Relaxed structures from a DFT study of F on O's site in free-standing monolayer SnO

They can include metastable forms and reference structures, such as a clean host or a free molecule. Learned potentials proposed many of the starting structures, and made any amorphous part.

A slab (FO49Sn50, net moment 1 μB), relaxed in HSE06:
100
Lattice="18.8887 0 0 0 18.8887 0 0 0 18" pbc="T T F"
Sn 2.201 1.985 7.644
Sn 16.688 1.984 7.643
F 0 2.186 7.596
Sn 1.924 5.548 7.829
Sn 16.963 5.548 7.829
Sn 1.856 9.304 7.882
Sn 17.031 9.304 7.882
Sn 5.584 9.471 7.899
Sn 13.305 9.472 7.899
Sn 9.444 9.607 7.92
Sn 1.791 13.217 7.878
Sn 17.098 13.218 7.878
Sn 5.45 13.266 7.915
Sn 9.444 13.259 7.942
Sn 13.438 13.267 7.915
Sn 1.785 17.203 7.856
Sn 17.104 17.203 7.856
Sn 5.821 5.652 7.962
Sn 9.445 5.741 8.02
Sn 13.067 5.651 7.962
Sn 9.443 16.841 8.009
Sn 5.61 17.015 7.974
Sn 13.277 17.015 7.974
Sn 5.912 1.838 8.062
Sn 9.444 1.78 8.131
Sn 12.976 1.837 8.062
O -0.001 5.527 8.896
O 1.773 15.224 8.897
O 17.116 15.225 8.898
O 1.787 0.368 8.969
O 17.102 0.367 8.969
O 1.94 3.642 9.015
O 16.948 3.642 9.014
O 3.881 5.562 8.999
O 15.007 5.561 8.999
O 1.917 7.373 9.041
O 16.969 7.374 9.04
O 7.486 9.607 9.02
O 11.403 9.608 9.02
O 1.81 11.228 8.967
O 17.078 11.229 8.967
O 7.383 13.257 8.966
O 11.504 13.258 8.966
O 4.017 1.912 9.074
O 14.871 1.911 9.073
O 9.444 3.78 9.128
O 5.703 7.575 9.067
O 13.186 7.575 9.065
O 9.445 7.78 9.09
O -0.001 9.251 9.069
O 3.709 9.356 9.088
O 15.179 9.357 9.088
O 5.474 11.374 9.058
O 13.414 11.375 9.058
O 0 13.207 9.137
O 3.559 13.245 9.146
O 15.329 13.246 9.145
O 5.43 15.155 9.115
O 13.458 15.155 9.116
O 7.522 16.822 9.109
O 11.364 16.822 9.108
O 0 17.225 9.12
O 3.596 17.184 9.052
O 15.292 17.184 9.051
O 5.888 3.787 9.156
O 13 3.785 9.155
O 9.444 11.475 9.175
O 9.443 18.666 9.197
O 5.737 18.794 9.24
O 13.151 18.793 9.241
O 7.666 5.777 9.257
O 11.223 5.776 9.257
O 9.443 14.962 9.277
O 7.668 1.777 9.406
O 11.22 1.776 9.406
Sn 3.724 0.094 10.244
Sn 15.165 0.093 10.244
Sn 0 0.322 10.232
Sn -0.001 3.671 10.184
Sn 3.857 3.763 10.22
Sn 15.031 3.761 10.22
Sn -0.001 7.338 10.186
Sn 3.784 7.463 10.206
Sn 15.104 7.463 10.206
Sn -0.001 11.229 10.196
Sn 3.629 11.294 10.226
Sn 15.259 11.295 10.225
Sn 7.435 11.426 10.207
Sn 11.454 11.426 10.207
Sn 0 15.239 10.175
Sn 3.56 15.196 10.209
Sn 15.329 15.196 10.209
Sn 7.563 7.72 10.265
Sn 11.326 7.72 10.265
Sn 7.44 15.014 10.276
Sn 11.447 15.015 10.276
Sn 7.65 3.824 10.401
Sn 11.239 3.824 10.401
Sn 7.584 18.693 10.404
Sn 11.303 18.692 10.404

A slab (FO49Sn50, charge -1, net moment 2 μB), relaxed in HSE06:
100
Lattice="18.8887 0 0 0 18.8887 0 0 0 18" pbc="T T F"
Sn 16.706 1.966 7.38
Sn 2.148 2.083 7.501
Sn 16.861 5.698 7.474
F 18.865 2.307 7.559
Sn 1.871 5.559 7.602
Sn 13.027 5.717 7.67
Sn 1.927 9.193 7.68
Sn 17.021 9.286 7.668
Sn 5.679 9.45 7.691
Sn 13.18 9.631 7.655
Sn 9.428 9.688 7.698
Sn 1.839 13.148 7.699
Sn 17.177 13.14 7.691
Sn 5.419 13.285 7.72
Sn 13.443 13.295 7.734
Sn 9.385 13.365 7.733
Sn 1.788 17.228 7.704
Sn 17.187 17.203 7.699
Sn 13.04 1.722 7.766
Sn 5.911 1.795 7.843
Sn 5.921 5.613 7.751
Sn 9.497 5.685 7.77
Sn 9.431 16.824 7.778
Sn 13.361 16.945 7.766
Sn 5.521 17.085 7.799
Sn 9.508 1.692 7.878
O 18.806 5.871 8.297
O 16.557 3.804 8.391
O 13.034 3.705 8.731
O 9.485 7.756 8.747
O 13.019 7.751 8.715
O 11.45 13.364 8.714
O 1.808 15.183 8.685
O 17.204 15.159 8.682
O 1.736 0.427 8.786
O 17.189 0.38 8.824
O 14.899 1.773 8.791
O 14.778 5.759 8.844
O 5.861 7.586 8.838
O 0.061 9.158 8.83
O 3.812 9.303 8.846
O 15.067 9.481 8.751
O 1.875 11.136 8.754
O 17.146 11.152 8.809
O 5.524 11.361 8.829
O 7.31 13.353 8.78
O 11.405 16.748 8.802
O 3.998 1.954 8.859
O 6.034 3.697 8.874
O 9.531 3.691 8.865
O 1.981 3.763 8.902
O 4.1 5.554 8.855
O 2.052 7.296 8.877
O 16.816 7.476 8.891
O 7.576 9.645 8.869
O 11.279 9.759 8.856
O 13.326 11.486 8.935
O 15.399 13.188 8.917
O 5.348 15.212 8.892
O 7.459 16.865 8.851
O 15.403 17.14 8.882
O 3.531 17.24 8.941
O 11.272 5.739 9.025
O 9.377 11.626 8.953
O 0.072 13.123 8.963
O 3.584 13.197 8.992
O 13.541 15.123 8.965
O 0.054 17.189 9.005
O 9.496 18.586 8.985
O 13.202 18.672 9.025
O 7.741 1.681 9.132
O 11.296 1.674 9.136
O 7.765 5.714 9.059
O 9.381 15.033 9.121
O 5.69 18.826 9.112
Sn 15.039 3.802 9.833
Sn 18.839 7.238 9.89
Sn 15.223 0.081 10.038
Sn 3.899 7.408 10
Sn 14.95 7.586 9.957
Sn 7.665 7.691 10.032
Sn 11.292 7.753 9.99
Sn 0.069 11.103 9.993
Sn 3.687 11.212 10.01
Sn 15.25 11.28 10.008
Sn 7.434 11.486 10.01
Sn 11.369 11.55 10.019
Sn 0.054 15.161 9.983
Sn 3.537 15.19 10.031
Sn 15.425 15.151 10.009
Sn 3.672 0.187 10.091
Sn 0.017 0.301 10.103
Sn 7.747 3.742 10.143
Sn 3.96 3.782 10.062
Sn 11.356 3.752 10.089
Sn 11.429 15.045 10.064
Sn 7.37 15.09 10.07
Sn 11.364 18.624 10.155
Sn 7.601 18.677 10.183
Sn 0.637 3.425 10.62

A slab (FO49Sn50, charge -1), relaxed in HSE06:
100
Lattice="18.8887 0 0 0 18.8887 0 0 0 18" pbc="T T F"
F 0.004 2.137 7.427
Sn 2.165 1.997 7.657
Sn 16.73 1.998 7.656
Sn 1.958 5.592 7.757
Sn 16.937 5.59 7.758
Sn 1.928 9.317 7.821
Sn 16.961 9.313 7.822
Sn 1.856 13.164 7.818
Sn 17.03 13.165 7.818
Sn 1.809 17.196 7.842
Sn 17.081 17.198 7.842
Sn 5.706 9.457 7.926
Sn 13.186 9.451 7.926
Sn 5.535 13.29 7.937
Sn 13.358 13.29 7.937
Sn 9.447 9.533 7.998
Sn 9.449 13.369 8.015
Sn 5.831 5.557 8.084
Sn 13.059 5.553 8.086
Sn 9.447 16.934 8.15
Sn 5.549 17.088 8.083
Sn 13.343 17.094 8.084
Sn 5.856 1.836 8.222
Sn 13.034 1.839 8.224
Sn 9.443 5.633 8.163
Sn 9.443 1.738 8.321
O 0.003 5.899 8.491
O 1.876 15.117 8.837
O 17.011 15.12 8.836
O 0 9.257 8.906
O 0.001 16.975 8.89
O 1.719 0.376 8.974
O 17.175 0.378 8.976
O 1.824 3.696 8.975
O 17.072 3.696 8.976
O 2.052 7.443 8.985
O 16.841 7.438 8.988
O 3.832 9.41 9.033
O 15.058 9.403 9.035
O 1.856 11.198 8.961
O 17.03 11.196 8.959
O 18.886 13.152 8.986
O 3.906 5.543 9.098
O 14.986 5.539 9.096
O 5.757 7.547 9.087
O 13.133 7.54 9.089
O 7.566 9.559 9.144
O 11.327 9.556 9.146
O 5.633 11.384 9.062
O 13.26 11.38 9.058
O 9.449 11.512 9.141
O 3.652 13.164 9.091
O 15.237 13.165 9.097
O 7.438 13.349 9.056
O 11.459 13.349 9.058
O 5.419 15.177 9.144
O 13.473 15.182 9.142
O 3.917 1.945 9.154
O 14.976 1.948 9.152
O 9.445 7.668 9.171
O 7.464 16.899 9.192
O 11.429 16.903 9.194
O 3.54 17.184 9.177
O 15.351 17.19 9.177
O 9.442 3.713 9.324
O 5.852 3.731 9.355
O 13.038 3.731 9.361
O 7.654 5.689 9.394
O 11.232 5.685 9.393
O 9.448 15.094 9.387
O 9.444 18.656 9.443
O 5.644 18.834 9.403
O 13.247 18.841 9.406
O 7.645 1.741 9.562
O 11.242 1.743 9.561
Sn 0.002 7.341 10.038
Sn -0.001 15.179 10.05
Sn -0.002 11.193 10.107
Sn 3.818 7.498 10.202
Sn 15.074 7.492 10.203
Sn 3.707 11.277 10.193
Sn 15.182 11.274 10.194
Sn 7.494 11.449 10.249
Sn 11.401 11.447 10.249
Sn 3.542 15.138 10.213
Sn 15.347 15.141 10.214
Sn 3.567 0.117 10.327
Sn 15.326 0.122 10.327
Sn 0.004 3.598 10.311
Sn 3.718 3.774 10.295
Sn 15.175 3.774 10.296
Sn 0.003 0.519 10.373
Sn 7.569 7.662 10.351
Sn 11.321 7.659 10.351
Sn 7.416 15.085 10.352
Sn 11.48 15.088 10.352
Sn 7.621 3.773 10.572
Sn 11.265 3.772 10.573
Sn 7.515 18.691 10.56
Sn 11.374 18.695 10.561

A slab (FO49Sn50, charge -2, net moment 1 μB), relaxed in HSE06:
100
Lattice="18.8887 0 0 0 18.8887 0 0 0 18" pbc="T T F"
F 0.033 2.291 7.413
Sn 2.2 2.023 7.538
Sn 16.749 1.994 7.511
Sn 16.898 5.662 7.547
Sn 1.921 5.595 7.62
Sn 17.014 9.235 7.729
Sn 13.138 9.547 7.74
Sn 5.833 5.65 7.848
Sn 12.96 5.645 7.798
Sn 1.919 9.256 7.782
Sn 9.423 9.673 7.834
Sn 1.8 13.155 7.78
Sn 17.063 13.165 7.75
Sn 13.447 13.307 7.844
Sn 1.766 17.251 7.806
Sn 17.141 17.274 7.81
Sn 5.861 1.72 7.897
Sn 9.407 5.68 7.905
Sn 5.647 9.51 7.884
Sn 5.449 13.272 7.892
Sn 9.416 13.384 7.898
Sn 9.457 16.834 7.943
Sn 13.387 17.05 7.944
Sn 9.44 1.683 8.038
Sn 13.016 1.754 7.956
Sn 5.481 17.038 7.97
O 18.866 5.896 8.306
O 6.229 3.683 8.56
O 16.668 3.82 8.569
O 17.045 15.168 8.716
O 1.992 3.756 8.801
O 12.97 7.672 8.824
O 15.037 9.381 8.802
O 17.065 11.11 8.839
O 1.807 15.104 8.795
O 1.73 0.434 8.871
O 14.904 1.851 8.932
O 14.774 5.715 8.876
O 2.101 7.315 8.917
O 9.462 7.737 8.867
O 0.043 9.166 8.897
O 1.787 11.201 8.88
O 7.363 13.36 8.948
O 11.508 13.378 8.874
O 0.011 17.051 8.941
O 17.234 0.499 8.995
O 4.029 1.946 9.005
O 9.414 3.692 9.029
O 12.985 3.714 8.951
O 16.83 7.411 8.951
O 3.737 9.42 8.983
O 7.616 9.664 9.025
O 11.269 9.711 8.985
O 13.313 11.416 8.963
O 18.836 13.144 8.972
O 7.474 16.837 8.976
O 11.435 16.79 8.979
O 4.154 5.525 9.136
O 11.188 5.699 9.15
O 5.771 7.72 9.069
O 5.567 11.379 9.064
O 9.432 11.637 9.091
O 3.587 13.159 9.059
O 15.333 13.151 9.057
O 5.349 15.178 9.079
O 13.569 15.175 9.054
O 3.459 17.181 9.115
O 15.402 17.25 9.083
O 9.488 18.587 9.146
O 7.639 1.595 9.248
O 7.648 5.796 9.158
O 13.179 18.772 9.214
O 11.217 1.716 9.3
O 9.433 15.044 9.29
O 5.621 18.701 9.315
Sn 15.074 3.828 9.961
Sn 18.881 7.219 9.953
Sn 14.954 7.522 10.012
Sn 18.864 11.136 10.047
Sn 18.869 15.187 10.008
Sn 11.256 7.709 10.109
Sn 15.215 11.21 10.063
Sn 11.41 11.52 10.127
Sn 15.411 15.173 10.126
Sn 3.625 0.165 10.222
Sn 15.317 0.187 10.208
Sn 7.56 3.734 10.16
Sn 3.859 7.434 10.157
Sn 7.624 7.715 10.178
Sn 3.626 11.261 10.153
Sn 7.485 11.493 10.179
Sn 7.395 15.095 10.226
Sn 11.484 15.069 10.208
Sn 3.481 15.16 10.158
Sn 3.73 3.741 10.286
Sn 11.256 3.756 10.253
Sn 7.545 18.639 10.33
Sn 11.342 18.667 10.324
Sn 0.086 0.589 10.351
Sn 0.652 3.577 10.587

A slab (FO49Sn50, charge -2, net moment 1 μB), relaxed in HSE06:
100
Lattice="18.8887 0 0 0 18.8887 0 0 0 18" pbc="T T F"
F 0.03 2.281 7.409
Sn 2.196 2.012 7.538
Sn 16.748 1.98 7.505
Sn 16.907 5.653 7.54
Sn 1.928 5.586 7.621
Sn 17.017 9.23 7.721
Sn 13.138 9.539 7.734
Sn 17.062 13.151 7.744
Sn 5.835 5.633 7.845
Sn 12.965 5.638 7.789
Sn 1.924 9.248 7.777
Sn 9.423 9.658 7.827
Sn 1.807 13.144 7.774
Sn 13.445 13.294 7.841
Sn 1.768 17.243 7.802
Sn 17.14 17.26 7.806
Sn 5.861 1.711 7.903
Sn 13.019 1.742 7.949
Sn 9.41 5.666 7.899
Sn 5.652 9.494 7.874
Sn 5.454 13.264 7.883
Sn 9.416 13.375 7.893
Sn 9.46 16.825 7.94
Sn 13.389 17.035 7.94
Sn 9.445 1.673 8.034
Sn 5.483 17.035 7.966
O 18.871 5.886 8.309
O 6.216 3.671 8.588
O 16.668 3.808 8.557
O 17.041 15.15 8.713
O 1.986 3.742 8.803
O 12.973 7.663 8.817
O 15.037 9.375 8.793
O 17.067 11.102 8.837
O 1.816 15.09 8.79
O 1.724 0.42 8.87
O 14.906 1.838 8.927
O 12.992 3.705 8.941
O 14.779 5.708 8.868
O 2.1 7.316 8.913
O 16.833 7.406 8.941
O 9.463 7.721 8.862
O 0.046 9.162 8.888
O 1.798 11.192 8.878
O 7.364 13.352 8.944
O 11.504 13.367 8.871
O 0.011 17.027 8.93
O 17.234 0.485 8.989
O 4.022 1.933 9.004
O 9.42 3.682 9.024
O 3.747 9.409 8.977
O 7.616 9.647 9.019
O 11.266 9.697 8.98
O 5.575 11.367 9.049
O 13.307 11.403 8.961
O 18.841 13.133 8.96
O 7.477 16.834 8.972
O 11.437 16.777 8.975
O 4.138 5.516 9.115
O 11.194 5.688 9.14
O 5.774 7.697 9.055
O 9.429 11.624 9.08
O 3.599 13.149 9.054
O 15.328 13.135 9.05
O 5.353 15.173 9.07
O 13.567 15.161 9.052
O 3.462 17.174 9.111
O 15.402 17.235 9.082
O 9.495 18.578 9.143
O 7.646 1.586 9.246
O 7.653 5.779 9.155
O 13.181 18.759 9.206
O 11.224 1.708 9.296
O 9.432 15.035 9.286
O 5.623 18.698 9.314
Sn 18.882 7.214 9.95
Sn 15.075 3.819 9.951
Sn 14.959 7.515 10.003
Sn 18.869 11.125 10.041
Sn 18.872 15.17 10.001
Sn 3.861 7.426 10.148
Sn 11.258 7.698 10.102
Sn 15.215 11.199 10.058
Sn 3.636 11.251 10.146
Sn 11.406 11.507 10.122
Sn 15.411 15.158 10.123
Sn 3.622 0.155 10.221
Sn 15.321 0.175 10.203
Sn 7.573 3.724 10.165
Sn 11.265 3.747 10.246
Sn 7.625 7.699 10.172
Sn 7.485 11.48 10.17
Sn 7.395 15.088 10.221
Sn 11.485 15.057 10.205
Sn 3.487 15.15 10.152
Sn 3.728 3.733 10.277
Sn 7.55 18.632 10.327
Sn 11.348 18.657 10.319
Sn 0.082 0.58 10.355
Sn 0.647 3.557 10.591

A slab (FO49Sn50, charge +1), relaxed in rev-vdW-DF2:
100
Lattice="19.0771 0 0 0 19.0771 0 0 0 18" pbc="T T F"
Sn 2.269 2.007 7.639
Sn 16.806 2.007 7.639
Sn 2.051 5.676 7.747
Sn 17.025 5.677 7.748
Sn 5.951 5.74 7.849
Sn 13.126 5.741 7.849
Sn 1.898 9.376 7.816
Sn 17.178 9.376 7.816
Sn 5.703 9.603 7.82
Sn 13.372 9.605 7.821
Sn 9.538 9.756 7.837
Sn 1.813 13.297 7.834
Sn 17.264 13.297 7.834
Sn 9.538 5.769 7.921
Sn 5.488 13.406 7.866
Sn 9.538 13.441 7.874
Sn 13.588 13.406 7.866
Sn 9.538 16.983 7.919
Sn 5.63 17.165 7.912
Sn 13.445 17.164 7.912
Sn 1.777 17.326 7.857
Sn 17.299 17.326 7.857
Sn 5.986 1.8 7.951
Sn 9.539 1.75 8.031
Sn 13.09 1.799 7.951
F -0.001 2.493 8.067
O -0.001 5.59 8.807
O 4.014 5.681 8.924
O 15.061 5.682 8.926
O 9.538 7.835 8.95
O 1.831 11.292 8.933
O 17.246 11.293 8.933
O 7.442 13.439 8.905
O 11.632 13.439 8.905
O 1.758 15.34 8.875
O 17.319 15.34 8.875
O 1.732 0.41 8.982
O 17.343 0.409 8.982
O 4.036 1.899 8.975
O 15.039 1.898 8.976
O 2.084 3.772 8.955
O 5.958 3.781 9.008
O 9.539 3.765 9.047
O 13.118 3.782 9.007
O 16.991 3.773 8.955
O 1.963 7.44 9.043
O 17.113 7.441 9.043
O 5.847 7.69 8.985
O 13.229 7.692 8.985
O 0 9.3 9.026
O 3.789 9.437 9.004
O 15.287 9.438 9.004
O 7.615 9.751 8.996
O 11.46 9.752 8.996
O 5.546 11.5 9.03
O 13.529 11.501 9.031
O 7.568 16.979 9.014
O 11.507 16.978 9.013
O 15.504 17.366 9.049
O 9.537 11.67 9.136
O 0 13.276 9.121
O 15.503 13.351 9.149
O 5.431 15.316 9.093
O 13.644 15.315 9.093
O 3.572 17.367 9.05
O 9.538 18.812 9.132
O 7.753 5.797 9.207
O 11.323 5.798 9.208
O 3.574 13.351 9.15
O 5.766 18.958 9.21
O 13.31 18.957 9.209
O 7.738 1.744 9.322
O 11.339 1.744 9.322
O 9.537 15.143 9.269
O 0 17.36 9.261
Sn -0.001 3.776 9.901
Sn 3.787 0.096 10.247
Sn 15.289 0.094 10.247
Sn -0.001 0.175 10.242
Sn 3.995 3.832 10.154
Sn 15.08 3.832 10.154
Sn 0 7.428 10.159
Sn 3.909 7.566 10.172
Sn 15.166 7.567 10.172
Sn 7.689 7.804 10.216
Sn 11.387 7.804 10.216
Sn 0 11.279 10.188
Sn 3.686 11.372 10.214
Sn 15.39 11.372 10.214
Sn 7.533 11.588 10.194
Sn 11.542 11.588 10.194
Sn 0 15.254 10.212
Sn 3.574 15.317 10.224
Sn 15.502 15.316 10.223
Sn 7.727 3.821 10.331
Sn 11.35 3.821 10.331
Sn 7.504 15.184 10.254
Sn 11.571 15.184 10.254
Sn 7.664 18.845 10.361
Sn 11.413 18.845 10.361

A slab (FO49Sn50, net moment 1 μB), relaxed in rev-vdW-DF2:
100
Lattice="19.0771 0 0 0 19.0771 0 0 0 18" pbc="T T F"
Sn 2.234 1.991 7.621
Sn 16.849 1.992 7.621
F 0.003 2.21 7.582
Sn 1.943 5.591 7.806
Sn 17.139 5.59 7.806
Sn 1.806 17.371 7.836
Sn 17.275 17.373 7.836
Sn 5.878 5.71 7.938
Sn 13.203 5.707 7.939
Sn 1.867 9.395 7.868
Sn 17.212 9.394 7.868
Sn 5.623 9.562 7.878
Sn 13.459 9.56 7.878
Sn 9.541 9.698 7.895
Sn 1.805 13.355 7.865
Sn 5.5 13.39 7.894
Sn 9.542 13.373 7.918
Sn 13.582 13.391 7.894
Sn 17.274 13.355 7.865
Sn 5.679 17.175 7.949
Sn 13.402 17.177 7.949
Sn 5.992 1.853 8.038
Sn 13.089 1.854 8.039
Sn 9.54 5.81 7.999
Sn 9.541 16.995 7.987
Sn 9.54 1.803 8.114
O 0.003 5.558 8.904
O 7.463 13.371 8.949
O 11.621 13.372 8.949
O 1.792 15.383 8.9
O 17.288 15.385 8.9
O 1.822 0.357 8.97
O 17.26 0.358 8.97
O 4.066 1.923 9.048
O 15.016 1.924 9.048
O 1.965 3.66 9.012
O 17.118 3.659 9.013
O 3.913 5.609 8.989
O 15.169 5.607 8.989
O 1.929 7.437 9.033
O 17.152 7.436 9.033
O 7.553 9.696 9
O 11.53 9.695 9
O 1.824 11.348 8.961
O 17.255 11.348 8.959
O 3.653 17.344 9.04
O 15.429 17.347 9.04
O 5.951 3.823 9.145
O 9.539 3.832 9.116
O 13.13 3.822 9.149
O 5.746 7.65 9.063
O 13.335 7.647 9.063
O 9.541 7.861 9.094
O 0.001 9.345 9.086
O 3.732 9.447 9.096
O 15.349 9.445 9.097
O 5.52 11.481 9.059
O 13.562 11.481 9.056
O 5.5 15.294 9.114
O 13.582 15.296 9.113
O 7.607 16.98 9.107
O 11.474 16.982 9.108
O 0.002 17.405 9.129
O 9.542 11.57 9.178
O 0.001 13.348 9.153
O 3.594 13.381 9.151
O 15.486 13.382 9.152
O 9.54 18.851 9.182
O 5.811 18.98 9.227
O 13.27 18.982 9.229
O 7.737 5.842 9.252
O 11.343 5.841 9.253
O 9.541 15.095 9.272
O 7.755 1.801 9.419
O 11.325 1.801 9.419
Sn 3.775 0.089 10.249
Sn 15.307 0.091 10.25
Sn 0.003 0.31 10.242
Sn 0.003 3.684 10.178
Sn 3.903 3.79 10.227
Sn 15.179 3.789 10.228
Sn 0.002 7.398 10.207
Sn 3.813 7.528 10.221
Sn 15.268 7.526 10.221
Sn 0.001 11.344 10.218
Sn 3.659 11.407 10.245
Sn 15.422 11.407 10.245
Sn 7.508 11.529 10.215
Sn 11.576 11.528 10.215
Sn 0.002 15.394 10.201
Sn 3.604 15.351 10.225
Sn 15.477 15.353 10.225
Sn 7.632 7.803 10.277
Sn 11.45 7.802 10.277
Sn 7.517 15.147 10.286
Sn 11.565 15.148 10.286
Sn 7.729 3.87 10.414
Sn 11.35 3.87 10.415
Sn 7.67 18.872 10.417
Sn 11.41 18.873 10.418

A slab (FO49Sn50, charge -1), relaxed in rev-vdW-DF2:
100
Lattice="19.0771 0 0 0 19.0771 0 0 0 18" pbc="T T F"
F 0 2.246 7.402
Sn 2.191 2.048 7.649
Sn 16.886 2.049 7.649
Sn 17.093 5.664 7.75
Sn 1.987 5.662 7.751
Sn 1.941 9.378 7.852
Sn 17.139 9.378 7.851
Sn 5.756 9.564 7.925
Sn 13.321 9.564 7.923
Sn 1.847 13.284 7.853
Sn 17.231 13.282 7.852
Sn 5.539 13.435 7.941
Sn 13.538 13.433 7.939
Sn 1.788 17.391 7.863
Sn 17.287 17.39 7.862
Sn 9.537 9.68 7.982
Sn 9.538 13.519 7.999
Sn 5.934 5.621 8.074
Sn 13.142 5.623 8.073
Sn 9.54 17.085 8.132
Sn 5.572 17.255 8.073
Sn 13.506 17.253 8.072
Sn 5.932 1.844 8.209
Sn 13.145 1.846 8.208
Sn 9.538 5.693 8.157
Sn 9.54 1.722 8.314
O 0.001 5.944 8.492
O 1.848 15.286 8.856
O 17.228 15.284 8.855
O 1.733 0.416 8.982
O 17.342 0.416 8.981
O 1.867 3.765 8.995
O 17.21 3.766 8.994
O 2.073 7.483 9.049
O 17.007 7.484 9.048
O 0.002 9.324 8.953
O 1.879 11.281 8.999
O 17.2 11.28 8.999
O 7.484 13.498 9.035
O 11.592 13.496 9.033
O -0.001 17.23 9.018
O 3.967 1.979 9.143
O 15.109 1.981 9.143
O 3.992 5.608 9.088
O 15.086 5.611 9.085
O 5.856 7.633 9.09
O 13.22 7.635 9.089
O 9.537 7.779 9.142
O 3.875 9.476 9.071
O 15.203 9.476 9.067
O 11.434 9.7 9.149
O 5.653 11.513 9.08
O 13.424 11.511 9.079
O 0 13.256 9.074
O 15.43 13.308 9.149
O 7.64 9.7 9.152
O 9.537 11.669 9.167
O 3.647 13.311 9.151
O 5.44 15.338 9.172
O 13.638 15.335 9.17
O 7.523 17.058 9.171
O 11.556 17.056 9.171
O 3.544 17.365 9.193
O 15.532 17.364 9.194
O 9.539 3.726 9.309
O 5.945 3.762 9.349
O 13.133 3.765 9.348
O 7.76 5.748 9.436
O 11.316 5.75 9.434
O 9.539 15.24 9.408
O 5.686 19.014 9.414
O 13.391 19.014 9.411
O 9.54 18.807 9.461
O 7.728 1.73 9.578
O 11.351 1.731 9.58
Sn 0.001 7.365 10.107
Sn -0.001 15.345 10.125
Sn 3.89 7.554 10.243
Sn 15.188 7.555 10.24
Sn 0.001 11.266 10.176
Sn 3.734 11.379 10.248
Sn 15.343 11.377 10.246
Sn 0 3.682 10.309
Sn 3.791 3.826 10.311
Sn 15.287 3.829 10.309
Sn 7.554 11.598 10.273
Sn 11.522 11.597 10.272
Sn 3.543 15.309 10.26
Sn 15.534 15.306 10.259
Sn 3.601 0.139 10.351
Sn 15.475 0.139 10.35
Sn -0.001 0.555 10.39
Sn 7.666 7.767 10.373
Sn 11.41 7.768 10.372
Sn 7.469 15.238 10.367
Sn 11.609 15.236 10.367
Sn 7.717 3.794 10.598
Sn 11.361 3.796 10.598
Sn 7.584 18.85 10.583
Sn 11.495 18.85 10.583

A slab (FO49Sn50, charge -2, net moment 1 μB), relaxed in r2SCAN+rVV10:
100
Lattice="18.7767 0 0 0 18.7767 0 0 0 18" pbc="T T F"
Sn 2.21 1.983 7.535
Sn 16.655 1.974 7.53
F 0.04 2.216 7.466
Sn 16.842 5.609 7.582
Sn 1.981 5.571 7.65
Sn 12.924 5.59 7.832
Sn 1.927 9.215 7.827
Sn 16.936 9.187 7.76
Sn 13.097 9.466 7.759
Sn 9.381 9.593 7.849
Sn 1.805 13.072 7.824
Sn 16.984 13.083 7.79
Sn 1.769 17.122 7.821
Sn 17.056 17.172 7.832
Sn 5.836 1.714 7.915
Sn 5.797 5.627 7.851
Sn 9.368 5.632 7.929
Sn 5.623 9.445 7.904
Sn 5.44 13.198 7.913
Sn 13.376 13.223 7.855
Sn 9.381 13.294 7.908
Sn 12.958 1.764 7.993
Sn 9.415 16.75 7.965
Sn 5.471 16.931 7.98
Sn 13.319 16.956 7.959
Sn 9.396 1.688 8.066
O 0.022 5.843 8.364
O 6.162 3.676 8.617
O 16.655 3.771 8.633
O 1.969 3.707 8.78
O 1.805 15.022 8.835
O 16.97 15.074 8.774
O 1.744 0.399 8.887
O 14.757 5.653 8.898
O 12.943 7.593 8.865
O 9.417 7.681 8.912
O 0.049 9.136 8.936
O 14.975 9.319 8.857
O 16.968 11.065 8.888
O 11.444 13.281 8.9
O 17.13 0.446 8.993
O 3.998 1.933 9.018
O 14.849 1.851 8.977
O 12.941 3.699 9.02
O 2.085 7.31 8.972
O 16.767 7.363 8.977
O 7.561 9.583 9.045
O 11.238 9.62 8.997
O 1.814 11.136 8.951
O 13.25 11.337 8.977
O 18.749 13.06 9.034
O 7.359 13.271 8.971
O 7.45 16.747 9.009
O 11.379 16.719 9.018
O 0.028 16.971 8.996
O 9.372 3.675 9.068
O 4.05 5.494 9.091
O 5.739 7.624 9.075
O 3.753 9.358 9.052
O 5.553 11.322 9.088
O 9.394 11.528 9.101
O 3.588 13.098 9.104
O 15.239 13.087 9.087
O 5.362 15.08 9.121
O 13.471 15.081 9.076
O 3.477 17.06 9.125
O 15.302 17.122 9.103
O 7.614 5.749 9.185
O 11.143 5.661 9.185
O 9.435 18.497 9.192
O 7.599 1.611 9.285
O 11.171 1.715 9.338
O 9.402 14.96 9.303
O 5.604 18.608 9.315
O 13.134 18.674 9.252
Sn 15.047 3.798 10.024
Sn 0.02 7.171 10.009
Sn 14.906 7.458 10.059
Sn 15.131 11.148 10.111
Sn 18.765 11.068 10.113
Sn 18.771 15.101 10.072
Sn 3.61 0.158 10.243
Sn 15.222 0.168 10.246
Sn 7.508 3.721 10.212
Sn 3.846 7.387 10.2
Sn 7.586 7.652 10.215
Sn 11.218 7.653 10.151
Sn 3.641 11.205 10.215
Sn 7.462 11.414 10.209
Sn 11.362 11.429 10.152
Sn 11.439 14.978 10.24
Sn 3.488 15.075 10.204
Sn 15.316 15.082 10.168
Sn 3.697 3.72 10.304
Sn 11.202 3.741 10.311
Sn 7.376 15.003 10.264
Sn 0.089 0.542 10.358
Sn 7.508 18.542 10.369
Sn 11.289 18.563 10.371
Sn 0.613 3.555 10.534
